Relaxed structures: Pm-3m TbMg(110) on Pm-3m YMg(110)

2 cells of TbMg(110) on 2 of YMg(110), with [1-1-1] along [1-11]; the film is strained by +0.4% and +0.4% in the plane and −0.1% along its normal. The learned potential PET-MAD placed the film on the substrate, for up to three pairs of terminations. DFT then relaxed up to 6 Å on each side of the interface, with the rest of the substrate held and the rest of the film rigid, and the same atoms of each slab alone.

The interface (20 Mg, 10 Tb and 10 Y atoms), relaxed in r2SCAN+rVV10:
40
Lattice="3.8025 5.3775 0 -3.8025 5.3775 0 0 0 38.4" pbc="T T F"
Mg -1.903 8.057 7.127
Mg 1.899 8.057 7.127
Y -0.001 5.367 7.286
Y -0.001 10.744 7.286
Y -0.004 2.687 9.795
Y -0.004 8.065 9.795
Mg -1.901 5.377 9.882
Mg 1.901 5.377 9.882
Y 0 0 12.512
Mg -1.901 2.689 12.512
Mg 1.901 2.689 12.512
Y 0 5.378 12.512
Y 0 2.687 15.214
Mg -1.899 5.378 15.202
Mg 1.9 5.377 15.203
Y 0.001 8.068 15.215
Mg -1.896 2.689 17.888
Mg 1.9 2.69 17.886
Y -3.8 5.376 17.877
Y 0.001 5.381 17.878
Tb 0.004 2.692 20.578
Mg -1.9 5.378 20.557
Mg 1.905 5.381 20.555
Tb 0 8.067 20.576
Tb 0.002 0.004 23.222
Mg -1.899 2.693 23.23
Tb 0.005 5.38 23.222
Mg -1.897 8.069 23.232
Tb 0.004 2.697 25.911
Mg -1.898 5.386 25.911
Mg 1.905 5.386 25.911
Tb 0.004 8.074 25.911
Mg -1.898 2.697 28.541
Mg 1.905 2.697 28.541
Tb -0.001 0.006 28.628
Tb -0.001 5.384 28.628
Tb 0.003 2.686 31.137
Tb 0.003 8.064 31.137
Mg -1.899 5.376 31.296
Mg 1.903 5.376 31.296

The strained slab of Pm-3m TbMg(110) alone (10 Mg and 10 Tb atoms), relaxed in r2SCAN+rVV10:
20
Lattice="3.8025 5.3775 0 -3.8025 5.3775 0 0 0 24" pbc="T T F"
Mg -1.897 5.382 6.609
Mg 1.905 5.382 6.609
Tb 0.004 2.694 6.827
Tb 0.004 8.071 6.827
Tb 0.003 0.009 9.275
Tb 0.003 5.386 9.275
Mg -1.897 2.697 9.39
Mg 1.905 2.697 9.39
Tb 0.005 2.699 12.002
Mg -1.897 5.388 12.002
Mg 1.906 5.388 12.002
Tb 0.005 8.076 12.002
Mg -1.897 2.699 14.632
Mg 1.906 2.699 14.632
Tb 0 0.009 14.718
Tb 0 5.386 14.718
Tb 0.004 2.688 17.227
Tb 0.004 8.066 17.227
Mg -1.898 5.378 17.387
Mg 1.904 5.378 17.387
